Relaxed point defects in GeMg2O4 (Fd-3m)

Each is one defect in a periodic cell, named by the atoms that it adds and removes. Nearby atoms may have rearranged, and its site needn't be the most stable one. Unless it was free, the lattice is the bulk crystal's, which may come from another functional.

One Mg vacancy (Ge26Mg51O104, charge -2), relaxed in r2SCAN:
181
Lattice="12.3714 4.1238 0 4.1238 0 12.3714 0 -12.3714 4.1238" pbc="T T T"
Ge 9.284 1.028 1.027
O 4.139 0.014 2.048
Mg 2.058 -4.123 2.052
O 4.111 -4.122 2.058
O 2.065 -2.057 2.058
O 6.192 -2.057 2.064
Mg 8.249 -2.062 2.06
O 10.305 -2.067 2.058
Mg 6.185 0.009 2.074
O 8.253 -0.012 2.063
O 12.376 0.01 2.051
O 10.327 2.065 2.059
Mg 12.382 2.068 2.061
Ge 7.215 -5.154 3.093
Ge 3.097 -0.998 3.095
Ge 11.348 -1.034 3.089
O 4.14 -10.318 4.133
Mg 6.184 -10.295 4.131
O 2.053 -8.232 4.133
O 6.225 -8.238 4.083
Mg 8.26 -8.245 4.116
O 10.317 -8.241 4.126
Mg 2.073 -6.187 4.121
O 8.266 -6.183 4.12
Mg 10.323 -6.183 4.134
O 12.377 -6.182 4.127
O 4.129 -6.144 4.079
O 2.057 -4.118 4.104
Mg 4.119 -4.108 4.112
O 6.182 -4.11 4.121
O 10.326 -4.129 4.118
Mg 12.394 -4.125 4.137
O 4.131 -2.052 4.122
Mg 6.192 -2.063 4.125
O 8.254 -2.066 4.116
O 12.38 -2.064 4.128
O 2.048 0.012 4.136
O 6.227 -0.037 4.13
Mg 8.26 -0.009 4.124
O 10.315 0.002 4.128
O 8.29 2.023 4.117
Mg 10.317 2.063 4.121
O 12.366 2.076 4.115
Ge 5.16 -7.207 5.118
Ge 1.061 -11.312 5.182
Ge 9.286 -3.099 5.157
Ge 5.162 0.998 5.162
Ge 13.4 1.038 5.15
O 8.293 -8.253 6.149
O 4.129 -8.24 6.055
O 6.21 -6.166 6.142
O 4.117 -4.086 6.146
O 2.091 -10.281 6.213
O 6.23 -10.328 6.165
Mg 10.323 -8.241 6.186
O 12.376 -8.246 6.187
Mg 8.25 -6.197 6.189
O 10.318 -6.182 6.185
O 2.04 -6.142 6.161
Mg 6.174 -4.133 6.188
O 8.245 -4.131 6.187
O 12.381 -4.108 6.174
O 2.06 -2.051 6.188
Mg 4.124 -2.062 6.186
O 6.188 -2.073 6.184
O 10.314 -2.055 6.191
Mg 12.378 -2.062 6.197
O 4.131 -0.038 6.226
O 8.263 -0.006 6.187
Mg 10.31 0 6.186
O 12.357 0.006 6.185
O 10.305 2.055 6.181
Mg 4.186 -10.212 6.281
Mg 2.157 -8.185 6.279
Ge 7.254 -9.283 7.211
Ge 3.085 -5.122 7.21
Ge 11.367 -5.146 7.223
Ge 7.22 -1.038 7.222
O 6.317 -8.254 8.244
O 10.314 -8.253 8.243
Mg 12.384 -8.226 8.245
Mg 6.091 -6.282 8.186
O 8.238 -6.176 8.233
O 4.119 -6.056 8.243
O 6.2 -4.137 8.236
O 10.304 -0.001 8.245
Mg 12.359 0.01 8.248
O 14.392 0.037 8.242
Mg 14.428 2.063 8.247
O 4.129 -10.439 8.253
Mg 2.156 -10.213 8.309
O 1.93 -8.241 8.252
O 12.381 -6.195 8.262
Mg 8.235 -4.145 8.25
O 10.305 -4.118 8.252
O 4.117 -2.073 8.25
O 8.254 -2.076 8.257
Mg 10.302 -2.062 8.25
O 12.329 -2.023 8.254
Mg 4.129 -0.016 8.26
O 6.191 -0.006 8.268
O 12.366 2.066 8.256
Ge 9.252 -7.225 9.272
Ge 5.151 -3.128 9.278
Ge 13.365 -3.087 9.285
Ge 9.271 1.034 9.284
Mg 6.091 -8.311 10.217
Mg 4.062 -6.284 10.215
Mg 2.073 -12.363 10.307
O 6.208 -10.354 10.335
Mg 8.241 -10.309 10.299
O 8.238 -8.264 10.322
O 12.374 -8.24 10.309
O 6.156 -6.215 10.283
O 10.301 -6.189 10.31
Mg 12.369 -6.174 10.306
O 4.109 -4.139 10.324
O 8.243 -4.125 10.309
Mg 10.295 -4.13 10.31
O 12.325 -4.118 10.347
O 6.183 -2.067 10.314
Mg 8.237 -2.068 10.311
O 10.292 -2.065 10.312
O 14.389 -2.043 10.331
O 4.137 -0.003 10.314
Mg 6.189 -0.001 10.32
O 8.243 -0.009 10.322
O 12.366 0.012 10.308
Mg 14.434 -0.009 10.298
O 10.314 2.067 10.314
Mg 12.37 2.062 10.311
O 14.427 2.056 10.308
O 4.119 -8.256 10.441
O 14.409 -6.207 10.353
Ge 11.333 -9.272 11.339
Ge 7.187 -5.182 11.314
Ge 11.334 -1.028 11.344
Ge 15.47 3.084 11.343
Ge 3.087 -9.289 11.376
O 4.118 -10.351 12.416
Mg 6.174 -10.309 12.374
O 8.239 -10.307 12.368
O 6.195 -8.264 12.363
O 14.437 -8.262 12.375
Mg 8.225 -8.246 12.359
O 10.293 -8.242 12.377
O 4.108 -6.178 12.363
O 8.242 -6.189 12.369
Mg 10.296 -6.188 12.361
O 12.353 -6.187 12.375
Mg 4.127 -4.145 12.355
O 6.183 -4.122 12.369
O 10.302 -4.13 12.37
Mg 12.359 -4.126 12.379
O 14.394 -4.134 12.412
O 4.132 -2.076 12.38
Mg 6.186 -2.062 12.372
O 12.366 -2.065 12.383
Mg 14.434 -2.077 12.365
O 8.239 -2.048 12.364
O 6.188 -0.002 12.375
Mg 8.244 0.02 12.389
O 10.305 0.009 12.38
O 14.438 -0.009 12.363
O 12.376 2.065 12.359
Ge 5.148 -7.225 13.378
Ge 13.404 -7.217 13.402
Ge 9.272 -3.085 13.401
Mg 4.134 -10.313 14.446
O 6.191 -10.314 14.442
O 4.119 -8.255 14.439
O 12.369 -8.255 14.434
O 8.252 -8.241 14.429
Mg 10.308 -8.246 14.427
O 6.18 -6.182 14.425
Mg 8.238 -6.183 14.421
O 10.304 -6.184 14.419
O 14.439 -6.187 14.448
O 12.374 -4.116 14.433
Mg 14.435 -4.126 14.439
Ge 7.223 -9.271 15.489
